Relaxed point defects in Al13NaMgTe20 (P1)

Each is one defect in a periodic cell, named by the atoms that it adds and removes. Nearby atoms may have rearranged, and its site needn't be the most stable one. Unless it was free, the lattice is the bulk crystal's, which may come from another functional.

One Al vacancy (Al25Mg2Na2Te40, net moment 1 μB), relaxed in r2SCAN+rVV10:
69
Lattice="10.3441 10.3206 -0.0243 -20.6527 0.0366 -0.0094 10.4938 20.7026 10.4301" pbc="T T T"
Te -6.076 6.09 -0.009
Te -2.746 8.456 0.637
Te -14.786 1.813 0.73
Te 7.478 8.392 0.725
Al 0.754 11.058 0.714
Te -4.486 1.824 0.823
Al -16.846 3.527 0.767
Al -6.399 3.66 0.799
Al -12.915 3.491 1.568
Al -2.551 3.496 1.684
Te 0.705 6.002 1.824
Te -9.561 6.052 1.798
Te -7.766 9.829 1.898
Te 2.677 9.734 2.002
Te 9.646 12.254 2.548
Al -11.914 6.956 2.58
Al -1.663 6.967 2.554
Te -0.637 12.351 2.649
Te -3.418 15.589 3.217
Te 6.88 15.62 3.297
Te -6.973 13.828 3.382
Te 3.398 13.826 3.396
Al 1.591 7.857 3.526
Al -8.677 7.981 3.483
Al -9.609 14.273 3.474
Al 0.819 14.411 3.558
Al -6.761 11.204 3.899
Al 3.622 11.224 4.012
Te -4.284 10.56 4.144
Te 6.033 10.438 4.214
Te -0.759 18.942 4.451
Te 9.551 18.923 4.468
Na 7.729 12.961 5.08
Na -2.736 13.141 5.191
Te -7.006 17.432 5.231
Te 3.375 17.43 5.182
Te -10.304 14.629 5.978
Te 0.013 14.699 6.006
Te 1.861 21.497 5.951
Te 12.191 21.559 5.973
Al 9.7 17.036 6.347
Al -0.828 17.138 6.411
Mg -3.927 19.937 6.741
Mg 6.293 20.278 6.723
Al 2.586 19.127 6.942
Al -7.691 19.246 6.923
Te -3.377 17.199 7.02
Te 15.639 24.095 7.09
Te 5.218 24.058 7.19
Te 7.176 17.521 7.272
Te -1.753 21.435 7.776
Te 8.626 21.538 7.832
Al 3.48 22.28 7.913
Al 13.866 22.372 7.929
Te -9.574 18.013 8.413
Te 0.689 18.003 8.426
Te 4.364 19.941 8.725
Te -5.92 20.014 8.684
Al 8.761 19.139 8.828
Al -3.32 23.264 8.814
Al 6.965 23.293 8.938
Al 6.859 27.094 9.598
Al -0.616 19.978 9.687
Te -1.654 25.19 9.673
Te 8.672 25.169 9.729
Te 2.016 23.46 9.798
Al 17.064 26.958 9.802
Te 12.327 23.089 9.91
Te 14.591 26.628 10.34
